Relaxed structures: Ru on CdZnTe2(001)

The contact is strained to fit the semiconductor's face, in one or more orientations, and the learned potential PET-MAD chose the terminations. DFT then relaxed each cell, with the semiconductor's middle held.

A periodic cell with two interfaces (Cd21Ru104Te46Zn20), relaxed in r2SCAN:
191
Lattice="4.4678 8.9355 0 -8.9355 4.4678 0 1.3502 -3.3391 41.6208" pbc="T T T"
Te -6.702 4.468 0
Te -2.234 4.468 0
Te 2.234 4.468 0
Te -2.234 8.935 0
Te 2.234 8.935 0
Cd -2.234 2.234 1.724
Cd -6.702 6.702 1.724
Cd -2.234 6.702 1.724
Cd 2.234 6.702 1.724
Cd -2.234 11.169 1.724
Te -4.468 2.234 3.447
Te 0 2.234 3.447
Te -4.468 6.702 3.447
Te 0 6.702 3.447
Te -4.468 11.169 3.447
Zn 0 0 4.912
Zn -4.468 4.468 4.912
Zn 0 4.468 4.912
Zn -4.468 8.935 4.912
Zn 0 8.935 4.912
Te -6.702 4.468 6.376
Te -2.234 4.468 6.376
Te 2.234 4.468 6.376
Te -2.234 8.935 6.376
Te 2.234 8.935 6.376
Cd -2.073 2.203 8.087
Cd -2.375 6.718 8.121
Cd -2.308 11.152 8.075
Cd 2.376 6.644 8.15
Cd -6.694 6.682 8.168
Te -4.431 2.49 9.571
Te 0.051 2.904 9.775
Te -0.071 6.58 9.815
Te -4.399 11.699 9.835
Te -4.522 6.466 9.938
Zn 0.048 9.055 10.259
Cd 0.56 1.624 12.124
Te -6.276 4.007 12.339
Zn -5.056 7.252 12.335
Zn -4.054 11.011 12.339
Te -2.192 0.311 12.352
Te 2.281 5.282 12.395
Zn -0.692 6.045 12.402
Te -1.859 8.92 12.377
Te -2.867 3.833 12.451
Ru -2.585 2.001 14.379
Ru -4.678 3.883 14.412
Ru -6.673 5.642 14.43
Ru -0.511 0.249 14.47
Ru -7.301 2.989 14.516
Zn 0.177 2.987 14.455
Ru 2.907 3.84 14.498
Ru -1.827 4.837 14.521
Ru 0.756 5.662 14.512
Ru 3.42 6.524 14.497
Ru -3.987 6.551 14.54
Ru -1.356 7.434 14.524
Ru -3.429 9.202 14.495
Ru -0.76 10.091 14.508
Ru 1.358 8.313 14.576
Ru 1.137 0.041 16.512
Ru -3.631 0.924 16.538
Ru -0.966 1.802 16.54
Ru -5.693 2.691 16.536
Ru -2.996 3.588 16.54
Ru -5.101 5.375 16.515
Ru -3.941 10.726 16.549
Ru 1.738 2.704 16.579
Ru -0.327 4.464 16.605
Ru 2.342 5.361 16.562
Ru -2.431 6.262 16.583
Ru 0.226 7.149 16.575
Ru -4.498 8.034 16.567
Ru 2.933 8.04 16.558
Ru -1.84 8.965 16.565
Ru -0.432 0.303 18.628
Ru -2.526 2.09 18.637
Ru -7.301 2.983 18.609
Ru -4.599 3.877 18.614
Ru -6.694 5.655 18.634
Ru 3.432 6.548 18.64
Ru -1.341 7.457 18.641
Ru 1.334 8.349 18.641
Ru -3.418 9.239 18.648
Ru 0.144 2.962 18.653
Ru 2.84 3.871 18.65
Ru -1.938 4.762 18.657
Ru 0.762 5.665 18.663
Ru -4.022 6.552 18.661
Ru -0.734 10.132 18.655
Ru 1.143 0.022 20.735
Ru -3.627 0.917 20.748
Ru -5.71 2.704 20.742
Ru -5.12 5.378 20.736
Ru 2.331 5.379 20.746
Ru 2.929 8.069 20.746
Ru -0.948 1.801 20.755
Ru 1.74 2.692 20.756
Ru -3.029 3.597 20.756
Ru -0.342 4.494 20.759
Ru -2.43 6.276 20.757
Ru 0.246 7.172 20.759
Ru -4.515 8.065 20.767
Ru -1.836 8.962 20.772
Ru -3.916 10.746 20.751
Ru -4.609 3.876 22.838
Ru 1.351 8.338 22.85
Ru -0.441 0.288 22.866
Ru -5.198 1.196 22.877
Ru 2.245 1.193 22.872
Ru -2.537 2.089 22.864
Ru -7.282 2.987 22.865
Ru 0.154 2.977 22.853
Ru 2.827 3.867 22.85
Ru -1.923 4.757 22.876
Ru 0.755 5.662 22.881
Ru -4.026 6.541 22.865
Ru 3.422 6.553 22.852
Ru -1.331 7.441 22.869
Ru -3.412 9.232 22.865
Ru -3.616 0.889 24.943
Ru -5.113 5.362 24.946
Ru 2.352 5.367 24.94
Ru -4.502 8.039 24.937
Ru 2.922 8.031 24.94
Ru -3.95 10.731 24.941
Ru 1.14 0.038 24.95
Ru -0.965 1.788 24.951
Ru -5.687 2.705 24.973
Ru 1.731 2.683 24.977
Ru -3.031 3.576 24.96
Ru -0.332 4.498 24.972
Ru -2.449 6.256 24.959
Ru 0.267 7.168 24.988
Ru -1.831 8.958 24.962
Ru -7.329 2.962 26.922
Ru 2.877 3.852 26.937
Ru -0.441 0.292 26.992
Ru -2.557 2.08 27.006
Ru 0.095 2.929 26.968
Ru -4.583 3.884 26.994
Ru -1.899 4.772 26.999
Ru 3.404 6.534 27.02
Ru -4.043 6.555 26.998
Ru -1.367 7.398 26.986
Ru 1.386 8.332 27
Ru -3.403 9.252 26.979
Ru -5.278 1.215 27.092
Ru 2.176 1.197 27.126
Ru 0.764 5.665 27.104
Te -3.644 0.796 29.113
Te -6.921 1.722 29.129
Te 0.457 1.521 29.166
Te 2.562 5.102 29.154
Te -5.06 5.324 29.165
Te -0.797 6.001 29.183
Cd -2.166 3.401 29.448
Cd -3.157 7.786 29.363
Cd -1.207 -0.997 29.618
Cd -5.466 3.345 31.465
Cd 3.473 3.378 31.618
Te 1.355 7.76 32.096
Te 0.93 -1.032 32.339
Te -2.879 3.314 32.271
Te -2.834 7.869 32.277
Te 0.944 3.375 32.419
Zn -3.067 0.892 33.702
Zn 1.371 5.681 33.721
Zn 1.322 1.168 33.828
Zn -3.087 5.588 33.778
Zn -3.128 10.186 33.814
Te -5.351 1.129 35.245
Te -0.884 1.129 35.245
Te -5.351 5.596 35.245
Te -0.884 5.596 35.245
Te 3.584 5.596 35.245
Cd -0.884 -1.105 36.968
Cd -5.351 3.362 36.968
Cd -0.884 3.362 36.968
Cd 3.584 3.362 36.968
Cd -0.884 7.83 36.968
Te 1.35 -1.105 38.692
Te -3.118 3.362 38.692
Te 1.35 3.362 38.692
Te -3.118 7.83 38.692
Te 1.35 7.83 38.692
Zn -3.118 1.129 40.156
Zn 1.35 1.129 40.156
Zn -3.118 5.596 40.156
Zn 1.35 5.596 40.156
Zn -3.118 10.064 40.156

A periodic cell with two interfaces (Cd24Ru119Te55Zn23), relaxed in r2SCAN:
221
Lattice="8.9355 0 0 0 13.4033 0 3.4571 6.135 40.5787" pbc="T T T"
Te 2.234 0 0
Te 6.702 0 0
Te 2.234 4.468 0
Te 6.702 4.468 0
Te 2.234 8.935 0
Te 6.702 8.935 0
Cd 2.234 2.234 1.724
Cd 6.702 2.234 1.724
Cd 2.234 6.702 1.724
Cd 6.702 6.702 1.724
Cd 2.234 11.169 1.724
Cd 6.702 11.169 1.724
Te 4.468 2.234 3.447
Te 8.935 2.234 3.447
Te 4.468 6.702 3.447
Te 8.936 6.702 3.447
Te 4.468 11.169 3.447
Te 8.936 11.169 3.447
Zn 4.468 4.468 4.912
Zn 8.935 4.468 4.912
Zn 4.468 8.935 4.912
Zn 8.935 8.935 4.912
Zn 4.468 13.403 4.912
Zn 8.936 13.403 4.912
Te 2.234 4.468 6.376
Te 6.702 4.468 6.376
Te 2.234 8.935 6.376
Te 6.702 8.935 6.376
Te 2.234 13.403 6.376
Te 6.702 13.403 6.376
Cd 2.169 2.251 8.112
Cd 6.601 2.261 8.116
Cd 6.725 6.677 8.115
Cd 2.346 11.182 8.062
Cd 6.588 11.178 8.09
Cd 2.244 6.658 8.158
Te 8.849 1.726 9.703
Te 4.377 2.634 9.796
Te 4.513 7.165 9.772
Te 8.911 6.241 9.854
Te 8.993 11.106 9.86
Te 4.455 11.179 9.898
Zn 9.194 8.649 10.33
Zn 4.438 13.629 10.446
Zn 8.704 2.482 12.123
Zn 4.498 6.288 12.166
Zn 9.342 11.216 12.502
Te 2.245 8.536 12.611
Te 2.331 13.623 12.599
Te 5.98 4.054 12.741
Te 6.727 13.623 12.661
Te 1.646 4.406 12.759
Te 5.935 9.744 12.838
Ru 8.207 4.253 14.249
Te 8.127 7.023 14.226
Ru 3.747 4.36 14.322
Ru 8.171 9.774 14.339
Ru 3.653 7.038 14.358
Ru 3.724 9.721 14.381
Ru 3.756 12.381 14.407
Ru 8.198 12.383 14.423
Ru 3.753 15.046 14.371
Ru 8.144 15.037 14.4
Ru 1.478 2.973 15.098
Ru 5.934 2.979 15.139
Ru 1.522 5.668 15.123
Ru 5.865 5.682 15.101
Ru 1.484 8.382 15.123
Ru 5.854 8.356 15.121
Ru 1.454 11.054 15.129
Ru 1.437 13.736 15.104
Ru 5.89 13.723 15.145
Ru 5.932 11.054 15.151
Ru 3.673 2.998 16.613
Ru 8.149 2.997 16.605
Ru 3.685 5.689 16.627
Ru 3.695 8.37 16.648
Ru 8.125 11.049 16.643
Ru 3.651 11.051 16.647
Ru 3.686 13.731 16.624
Ru 8.155 5.677 16.652
Ru 8.174 8.363 16.666
Ru 8.165 13.727 16.667
Ru 5.937 4.339 17.362
Ru 10.411 4.331 17.36
Ru 5.896 7.003 17.391
Ru 10.399 7.023 17.382
Ru 5.941 9.705 17.381
Ru 10.406 9.722 17.389
Ru 5.944 12.391 17.415
Ru 10.409 12.381 17.378
Ru 5.933 15.064 17.413
Ru 10.393 15.065 17.391
Ru 8.153 4.34 18.938
Ru 8.169 7.023 18.942
Ru 3.686 4.337 18.957
Ru 3.695 7.02 18.96
Ru 3.693 9.706 18.968
Ru 8.151 9.697 18.953
Ru 3.701 12.389 18.971
Ru 8.174 12.385 18.969
Ru 3.701 15.07 18.965
Ru 8.171 15.076 18.962
Ru 5.923 3.004 19.738
Ru 10.392 3 19.736
Ru 5.927 5.681 19.72
Ru 10.401 5.677 19.718
Ru 5.934 8.357 19.726
Ru 10.4 8.362 19.726
Ru 5.92 11.04 19.732
Ru 10.391 11.043 19.73
Ru 5.926 13.731 19.747
Ru 10.4 13.732 19.739
Ru 3.689 5.675 21.264
Ru 8.165 5.673 21.26
Ru 3.704 8.363 21.261
Ru 8.171 8.363 21.258
Ru 3.699 11.048 21.268
Ru 8.164 11.047 21.27
Ru 3.693 13.733 21.28
Ru 8.158 13.732 21.281
Ru 3.695 16.401 21.265
Ru 8.164 16.4 21.268
Ru 5.916 4.34 22.033
Ru 10.383 4.341 22.032
Ru 5.918 7.022 22.029
Ru 10.384 7.021 22.027
Ru 5.92 9.698 22.028
Ru 10.385 9.701 22.026
Ru 5.919 12.387 22.043
Ru 10.385 12.387 22.037
Ru 5.933 15.07 22.064
Ru 10.401 15.068 22.061
Ru 3.699 4.339 23.576
Ru 8.165 4.341 23.574
Ru 3.669 7.03 23.614
Ru 8.137 7.03 23.613
Ru 3.664 9.693 23.609
Ru 8.132 9.692 23.608
Ru 3.695 12.393 23.582
Ru 8.164 12.392 23.581
Ru 3.682 15.065 23.654
Ru 8.15 15.064 23.652
Ru 5.935 5.676 24.353
Ru 10.399 5.676 24.356
Ru 5.977 8.358 24.357
Ru 10.444 8.359 24.357
Ru 5.935 11.049 24.357
Ru 10.401 11.049 24.355
Ru 5.944 13.712 24.414
Ru 10.412 13.712 24.415
Ru 5.948 16.419 24.419
Ru 10.412 16.421 24.421
Ru 3.748 5.664 25.817
Ru 8.216 5.667 25.819
Ru 3.748 11.057 25.814
Ru 8.218 11.056 25.815
Ru 3.669 8.364 25.86
Ru 8.138 8.363 25.861
Ru 3.69 13.693 25.885
Ru 8.158 13.693 25.884
Ru 3.691 16.437 25.893
Ru 8.155 16.437 25.894
Ru 5.834 7.059 26.622
Ru 10.308 7.061 26.622
Ru 5.839 9.664 26.62
Ru 10.309 9.664 26.62
Ru 5.947 4.374 26.703
Ru 10.415 4.375 26.701
Ru 10.418 12.349 26.705
Ru 5.952 12.351 26.702
Ru 5.894 15.065 26.68
Ru 10.361 15.063 26.677
Te 3.636 15.064 28.154
Te 8.106 15.063 28.154
Te 3.041 5.927 28.259
Te 7.507 5.928 28.259
Te 3.057 10.792 28.253
Te 7.521 10.796 28.254
Cd 5.471 8.359 29.167
Cd 9.938 8.359 29.166
Cd 5.612 12.908 29.438
Cd 10.078 12.905 29.439
Cd 5.61 17.211 29.439
Cd 10.075 17.217 29.438
Te 3.362 8.365 31.165
Te 7.829 8.366 31.164
Te 3.423 12.863 31.316
Te 7.89 12.863 31.318
Te 3.421 17.27 31.316
Te 7.889 17.271 31.317
Zn 3.461 6.183 32.717
Zn 7.928 6.185 32.717
Zn 3.461 10.548 32.717
Zn 7.929 10.548 32.718
Zn 3.464 15.066 32.784
Zn 7.932 15.067 32.784
Te 5.691 6.135 34.202
Te 10.159 6.135 34.202
Te 5.691 10.603 34.202
Te 10.159 10.603 34.202
Te 5.691 15.07 34.202
Te 10.159 15.07 34.202
Cd 5.691 8.369 35.926
Cd 10.159 8.369 35.926
Cd 5.691 12.837 35.926
Cd 10.159 12.837 35.926
Cd 5.691 17.304 35.926
Cd 10.159 17.304 35.926
Te 3.457 8.369 37.65
Te 7.925 8.369 37.65
Te 3.457 12.837 37.65
Te 7.925 12.837 37.65
Te 3.457 17.304 37.65
Te 7.925 17.304 37.65
Zn 3.457 6.135 39.114
Zn 7.925 6.135 39.114
Zn 3.457 10.603 39.114
Zn 7.925 10.603 39.114
Zn 3.457 15.07 39.114
Zn 7.925 15.07 39.114

A periodic cell with two interfaces (Cd24Ru118Te55Zn24), relaxed in r2SCAN:
221
Lattice="-8.9355 0 0 -4.4678 -13.4033 0 -0.0272 -5.6068 40.4207" pbc="T T T"
Te -11.169 -8.935 0
Te -6.702 -8.935 0
Te -6.702 -4.468 0
Te -2.234 -4.468 0
Te -6.702 0 0
Te -2.234 0 0
Cd -11.169 -11.169 1.724
Cd -6.702 -11.169 1.724
Cd -6.702 -6.702 1.724
Cd -2.234 -6.702 1.724
Cd -6.702 -2.234 1.724
Cd -2.234 -2.234 1.724
Te -8.935 -11.169 3.447
Te -4.468 -11.169 3.447
Te -8.935 -6.702 3.447
Te -4.468 -6.702 3.447
Te -8.935 -2.234 3.447
Te -4.468 -2.234 3.447
Zn -8.936 -13.403 4.912
Zn -4.468 -13.403 4.912
Zn -8.935 -8.935 4.912
Zn -4.468 -8.935 4.912
Zn -8.935 -4.468 4.912
Zn -4.468 -4.468 4.912
Te -11.169 -13.403 6.376
Te -6.702 -13.403 6.376
Te -11.169 -8.935 6.376
Te -6.702 -8.935 6.376
Te -6.702 -4.468 6.376
Te -2.234 -4.468 6.376
Cd -6.942 -6.702 8.044
Cd -2.348 -6.715 8.028
Cd -6.639 -2.224 8.117
Cd -2.09 -2.208 8.149
Cd -11.245 -11.173 8.173
Cd -6.737 -11.159 8.222
Te -4.641 -6.905 9.612
Te -4.489 -12.07 9.684
Te -9.035 -10.634 9.785
Te -9.135 -6.607 9.847
Te -4.371 -2.038 9.835
Zn -4.323 -4.498 10.087
Te -8.736 -2.46 10.099
Zn -8.873 -4.623 11.65
Te -3.064 -8.975 11.917
Zn -12.464 -14.563 12.246
Zn -3.834 -11.96 12.203
Zn -9.463 -7.818 12.168
Te -6.34 -9.975 12.314
Te -8.989 -12.92 12.443
Zn -9.692 -10.295 12.432
Te -2.734 -4.705 12.548
Te -6.591 -6.072 12.567
Te -6.116 -14.597 13.909
Te -5.663 -2.531 13.906
Ru -11.179 -13.148 13.962
Ru -7.098 -11.792 14.024
Ru -2.961 -10.532 14.115
Ru -8.003 -9.237 14.128
Ru -9.587 -3.999 14.066
Ru -3.861 -7.925 14.156
Ru -8.704 -6.537 14.163
Ru -4.69 -5.338 14.181
Ru -12.619 -15.299 14.84
Ru -8.62 -13.917 14.843
Ru -4.587 -12.529 14.844
Ru -9.499 -11.282 14.849
Ru -5.457 -9.885 14.821
Ru -7.191 -4.556 14.832
Ru -3.175 -3.219 14.812
Ru -10.362 -8.496 14.861
Ru -6.298 -7.292 14.907
Ru -2.244 -5.972 14.864
Ru -7.468 -10.588 16.35
Ru -10.594 -14.6 16.413
Ru -6.57 -13.263 16.395
Ru -11.485 -11.942 16.363
Ru -3.442 -9.237 16.369
Ru -8.328 -7.906 16.396
Ru -4.311 -6.592 16.408
Ru -9.227 -5.206 16.376
Ru -5.21 -3.874 16.405
Ru -1.201 -2.549 16.428
Ru -8.124 -15.291 17.112
Ru -4.128 -13.929 17.096
Ru -9.034 -12.596 17.11
Ru -4.994 -11.261 17.096
Ru -9.931 -9.915 17.096
Ru -5.884 -8.616 17.132
Ru -1.852 -7.278 17.138
Ru -6.789 -5.893 17.122
Ru -2.747 -4.553 17.111
Ru -7.664 -3.204 17.113
Ru -10.13 -15.948 18.678
Ru -6.128 -14.603 18.678
Ru -11.042 -13.278 18.666
Ru -7.01 -11.932 18.666
Ru -2.989 -10.589 18.687
Ru -7.908 -9.246 18.686
Ru -3.88 -7.917 18.704
Ru -8.796 -6.561 18.7
Ru -4.779 -5.211 18.686
Ru -0.744 -3.888 18.671
Ru -12.596 -15.28 19.432
Ru -8.576 -13.929 19.435
Ru -4.552 -12.602 19.44
Ru -9.465 -11.27 19.429
Ru -5.447 -9.926 19.449
Ru -10.367 -8.579 19.449
Ru -6.338 -7.225 19.441
Ru -2.324 -5.881 19.436
Ru -7.232 -4.552 19.443
Ru -3.206 -3.223 19.44
Ru -5.67 -15.953 20.998
Ru -10.583 -14.609 20.992
Ru -6.562 -13.27 20.999
Ru -11.474 -11.934 21.003
Ru -7.46 -10.591 21.003
Ru -3.437 -9.254 21.011
Ru -8.35 -7.902 20.994
Ru -4.328 -6.559 21.012
Ru -9.245 -5.225 21.014
Ru -5.219 -3.894 21.004
Ru -4.11 -13.942 21.74
Ru -9.011 -12.61 21.739
Ru -4.994 -11.267 21.746
Ru -9.919 -9.913 21.75
Ru -8.122 -15.287 21.754
Ru -5.895 -8.571 21.754
Ru -1.873 -7.243 21.761
Ru -6.784 -5.901 21.764
Ru -2.774 -4.551 21.762
Ru -7.679 -3.219 21.752
Ru -10.137 -15.948 23.316
Ru -6.112 -14.62 23.335
Ru -11.009 -13.3 23.295
Ru -7.01 -11.92 23.301
Ru -2.997 -10.575 23.333
Ru -7.91 -9.22 23.313
Ru -3.886 -7.913 23.337
Ru -8.798 -6.586 23.339
Ru -0.765 -3.866 23.317
Ru -4.772 -5.227 23.364
Ru -7.687 -16.616 24.116
Ru -12.591 -15.283 24.078
Ru -8.564 -13.939 24.082
Ru -4.541 -12.61 24.064
Ru -9.478 -11.269 24.051
Ru -5.464 -9.894 24.071
Ru -10.376 -8.575 24.077
Ru -6.337 -7.248 24.102
Ru -2.326 -5.893 24.099
Ru -7.23 -4.559 24.085
Ru -11.461 -11.981 25.522
Ru -7.486 -10.578 25.52
Ru -9.24 -5.177 25.51
Ru -5.646 -15.942 25.613
Ru -10.576 -14.62 25.551
Ru -6.546 -13.263 25.555
Ru -3.461 -9.198 25.586
Ru -8.352 -7.952 25.584
Ru -4.352 -6.578 25.635
Ru -5.237 -3.866 25.593
Ru -4.039 -13.941 26.331
Ru -8.953 -12.579 26.325
Ru -4.981 -11.236 26.313
Ru -9.958 -9.921 26.315
Ru -1.816 -7.215 26.348
Ru -12.164 -16.629 26.373
Ru -8.11 -15.255 26.417
Ru -5.958 -8.613 26.404
Ru -6.879 -5.961 26.372
Ru -2.75 -4.536 26.421
Te -6.051 -14.332 27.917
Te -2.88 -10.996 27.906
Te -4.917 -5.121 27.89
Te -10.028 -14.297 28.041
Te -6.92 -10.633 28.029
Te -0.69 -5.435 28.012
Cd -3.758 -8.001 28.187
Cd -9.692 -8.501 28.602
Cd -6.691 -7.665 29.018
Cd -11.627 -16.631 29.146
Cd -7.085 -16.763 29.214
Cd -11.213 -12.391 30.542
Te -4.406 -7.85 30.98
Te -9.197 -16.711 31.105
Te -4.717 -16.695 31.11
Te -8.614 -12.311 31.114
Te -4.878 -12.331 31.123
Te -8.77 -7.869 31.123
Zn -4.509 -10.098 32.534
Zn -4.488 -5.586 32.507
Zn -8.946 -14.495 32.597
Zn -4.511 -14.483 32.62
Zn -8.935 -10.14 32.601
Zn -8.971 -5.539 32.556
Te -11.197 -14.542 34.044
Te -6.729 -14.542 34.044
Te -6.729 -10.075 34.044
Te -2.261 -10.075 34.044
Te -6.729 -5.607 34.044
Te -2.261 -5.607 34.044
Cd -11.197 -16.776 35.768
Cd -6.729 -16.776 35.768
Cd -11.197 -12.308 35.768
Cd -6.729 -12.308 35.768
Cd -6.729 -7.841 35.768
Cd -2.261 -7.841 35.768
Te -8.963 -16.776 37.492
Te -4.495 -16.776 37.492
Te -8.963 -12.308 37.492
Te -4.495 -12.308 37.492
Te -8.963 -7.841 37.492
Te -4.495 -7.841 37.492
Zn -8.963 -14.542 38.956
Zn -4.495 -14.542 38.956
Zn -8.963 -10.075 38.956
Zn -4.495 -10.075 38.956
Zn -8.963 -5.607 38.956
Zn -4.495 -5.607 38.956

A periodic cell with two interfaces (Cd24Ru160Te54Zn24), relaxed in r2SCAN:
262
Lattice="8.9355 0 0 0 13.4033 0 -3.6298 -4.0161 43.9654" pbc="T T T"
Te 2.234 0 0
Te 6.702 0 0
Te 2.234 4.468 0
Te 6.702 4.468 0
Te 2.234 8.935 0
Te 6.702 8.935 0
Cd 2.234 2.234 1.724
Cd 6.702 2.234 1.724
Cd 2.234 6.702 1.724
Cd 6.702 6.702 1.724
Cd 2.234 11.169 1.724
Cd 6.702 11.169 1.724
Te 0 2.234 3.447
Te 4.468 2.234 3.447
Te 0 6.702 3.447
Te 4.468 6.702 3.447
Te 0 11.169 3.447
Te 4.468 11.169 3.447
Zn 0 0 4.912
Zn 4.468 0 4.912
Zn 0 4.468 4.912
Zn 4.468 4.468 4.912
Zn 0 8.935 4.912
Zn 4.468 8.935 4.912
Te 2.234 0 6.376
Te 6.702 0 6.376
Te 2.234 4.468 6.376
Te 6.702 4.468 6.376
Te 2.234 8.935 6.376
Te 6.702 8.935 6.376
Cd 2.199 2.229 8.128
Cd 6.691 2.236 8.104
Cd 2.217 11.168 8.105
Cd 6.66 11.175 8.127
Cd 2.331 6.714 8.168
Cd 6.795 6.688 8.169
Te -0.04 1.598 9.69
Te 4.458 2.828 9.674
Te -0.016 10.586 9.678
Te 4.423 11.806 9.691
Te 0.09 6.111 9.805
Te 4.557 7.297 9.807
Zn 4.431 2.092 12.127
Zn 0.046 2.344 12.14
Zn 4.514 11.049 12.138
Zn -0.058 11.347 12.123
Te 1.878 0.002 12.231
Te 6.338 -0.005 12.232
Te 2.368 4.197 12.212
Te 6.847 4.205 12.221
Zn 4.139 6.621 12.23
Zn -0.328 6.783 12.229
Te 2.374 9.191 12.223
Te 6.842 9.201 12.211
Ru 3.248 -0.009 14.449
Ru 7.716 0 14.447
Ru 1.006 1.319 14.413
Ru 5.474 1.32 14.43
Ru 3.24 2.703 14.368
Ru 7.703 2.701 14.384
Ru 0.991 4.025 14.445
Ru 5.462 4.024 14.443
Ru 3.253 5.38 14.409
Ru 7.721 5.386 14.412
Ru 3.254 8.012 14.415
Ru 7.722 8.019 14.41
Ru 0.996 9.375 14.444
Ru 5.459 9.373 14.444
Ru 3.237 10.695 14.382
Ru 7.709 10.695 14.363
Ru 1.006 12.079 14.43
Ru 5.473 12.077 14.412
Ru 0.999 6.698 14.476
Ru 5.468 6.7 14.475
Ru 2.521 -1.356 16.511
Ru 6.987 -1.357 16.512
Ru 0.289 -0.002 16.547
Ru 4.756 -0.005 16.547
Ru 2.521 1.35 16.513
Ru 6.99 1.348 16.511
Ru 0.271 2.68 16.533
Ru 4.736 2.683 16.531
Ru 2.504 4.012 16.542
Ru 6.971 4.014 16.542
Ru 0.286 5.361 16.54
Ru 4.754 5.36 16.538
Ru 0.286 8.037 16.538
Ru 4.753 8.038 16.539
Ru 2.503 9.381 16.541
Ru 6.972 9.384 16.54
Ru 0.267 10.715 16.529
Ru 4.738 10.717 16.534
Ru 2.515 6.696 16.552
Ru 6.983 6.702 16.552
Ru 1.009 -1.351 18.687
Ru 5.476 -1.35 18.689
Ru -1.225 -0.004 18.675
Ru 3.242 -0.004 18.672
Ru 1.008 1.342 18.692
Ru 5.477 1.341 18.691
Ru -1.222 2.676 18.687
Ru 3.246 2.674 18.684
Ru 1.01 4.012 18.71
Ru 5.477 4.015 18.709
Ru -1.224 5.357 18.681
Ru 3.244 5.354 18.678
Ru 1.006 6.701 18.707
Ru 5.474 6.697 18.706
Ru -1.224 8.043 18.683
Ru 3.244 8.041 18.683
Ru 1.01 9.381 18.709
Ru 5.478 9.383 18.711
Ru -1.222 10.723 18.682
Ru 3.245 10.721 18.684
Ru 2.512 -1.344 20.877
Ru 6.98 -1.345 20.875
Ru 0.279 -0.007 20.87
Ru 4.744 -0.006 20.87
Ru 2.514 1.337 20.882
Ru 6.981 1.337 20.879
Ru 0.279 2.675 20.868
Ru 4.747 2.675 20.869
Ru 2.514 4.015 20.896
Ru 6.982 4.014 20.894
Ru 0.281 5.357 20.871
Ru 4.746 5.358 20.872
Ru 2.513 6.697 20.881
Ru 6.982 6.698 20.879
Ru 0.281 8.04 20.877
Ru 4.748 8.04 20.874
Ru 2.513 9.38 20.9
Ru 6.981 9.38 20.888
Ru 0.282 10.719 20.876
Ru 4.746 10.719 20.875
Ru 1.009 -1.344 23.035
Ru 5.478 -1.344 23.03
Ru -1.224 -0.006 23.018
Ru 3.243 -0.007 23.022
Ru 1.01 1.333 23.032
Ru 5.478 1.335 23.029
Ru -1.223 2.676 23.029
Ru 3.243 2.676 23.028
Ru 1.011 4.017 23.041
Ru 5.478 4.015 23.035
Ru -1.225 5.358 23.013
Ru 3.243 5.359 23.018
Ru 1.01 6.696 23.044
Ru 5.478 6.698 23.039
Ru -1.224 8.037 23.023
Ru 3.242 8.035 23.025
Ru 1.012 9.381 23.042
Ru 5.479 9.38 23.034
Ru -1.224 10.72 23.026
Ru 3.243 10.72 23.029
Ru -1.953 -1.348 25.217
Ru 2.509 -1.349 25.229
Ru 0.279 -0.006 25.202
Ru 4.746 -0.005 25.197
Ru -1.954 1.336 25.225
Ru 2.514 1.335 25.226
Ru 0.283 2.676 25.205
Ru 4.75 2.676 25.207
Ru -1.954 4.014 25.23
Ru 2.513 4.015 25.233
Ru 0.279 5.359 25.202
Ru 4.747 5.357 25.196
Ru -1.954 6.699 25.216
Ru 2.508 6.7 25.231
Ru 0.285 8.035 25.213
Ru 4.746 8.034 25.205
Ru -1.954 9.377 25.225
Ru 2.513 9.377 25.246
Ru 0.285 10.721 25.218
Ru 4.745 10.723 25.21
Ru 5.482 -1.343 27.343
Ru 5.48 6.694 27.346
Ru 1.016 -1.347 27.4
Ru -1.219 -0.01 27.382
Ru 3.247 -0.003 27.369
Ru 1.005 1.34 27.37
Ru 5.473 1.344 27.374
Ru -1.227 2.676 27.375
Ru 3.237 2.676 27.377
Ru 1.004 4.01 27.372
Ru 5.473 4.005 27.375
Ru -1.219 5.364 27.38
Ru 3.247 5.356 27.366
Ru 1.014 6.698 27.403
Ru -1.226 8.027 27.381
Ru 3.233 8.03 27.415
Ru 1.006 9.378 27.401
Ru 5.468 9.378 27.356
Ru -1.226 10.729 27.381
Ru 3.234 10.726 27.415
Ru 4.764 -0.011 29.436
Ru 0.293 2.675 29.426
Ru 4.752 2.676 29.44
Ru 4.765 5.36 29.434
Ru -1.968 9.38 29.427
Ru 0.28 -2.691 29.492
Ru 4.765 -2.686 29.452
Ru -1.963 -1.33 29.483
Ru 2.515 -1.314 29.527
Ru 0.286 0.005 29.471
Ru -1.974 1.361 29.506
Ru 2.496 1.355 29.522
Ru -1.972 3.992 29.509
Ru 2.498 3.998 29.525
Ru 0.287 5.345 29.47
Ru -1.961 6.683 29.48
Ru 2.516 6.668 29.527
Ru 0.279 8.043 29.491
Ru 4.765 8.04 29.451
Ru 2.532 9.38 29.539
Te -1.174 0.046 31.671
Te 3.468 0.143 31.696
Te 3.47 5.218 31.695
Te -1.173 5.316 31.67
Te -0.775 9.382 31.739
Te 4.294 9.381 31.686
Cd 1.701 -2.266 31.992
Cd 1.676 2.679 31.978
Cd 6.134 2.678 31.998
Cd 1.702 7.626 31.991
Cd -1.487 -1.854 33.94
Cd -1.484 7.208 33.945
Te 0.417 2.684 34.468
Te 4.945 2.683 34.523
Te 1.112 -1.781 34.733
Te 4.919 -1.786 34.727
Te 1.115 7.15 34.734
Te 4.921 7.155 34.727
Zn 5.312 0.527 36.064
Zn 0.874 0.659 36.112
Zn 0.874 4.708 36.111
Zn 5.311 4.841 36.064
Zn 5.284 9.387 36.148
Zn 0.862 9.387 36.196
Te -1.396 0.452 37.589
Te 3.072 0.452 37.589
Te -1.396 4.919 37.589
Te 3.072 4.919 37.589
Te -1.396 9.387 37.589
Te 3.072 9.387 37.589
Cd -1.396 -1.782 39.313
Cd 3.072 -1.782 39.313
Cd -1.396 2.686 39.313
Cd 3.072 2.686 39.313
Cd -1.396 7.153 39.313
Cd 3.072 7.153 39.313
Te 0.838 -1.782 41.036
Te 5.306 -1.782 41.036
Te 0.838 2.686 41.036
Te 5.306 2.686 41.036
Te 0.838 7.153 41.036
Te 5.306 7.153 41.036
Zn 0.838 0.452 42.501
Zn 5.306 0.452 42.501
Zn 0.838 4.919 42.501
Zn 5.306 4.919 42.501
Zn 0.838 9.387 42.501
Zn 5.306 9.387 42.501
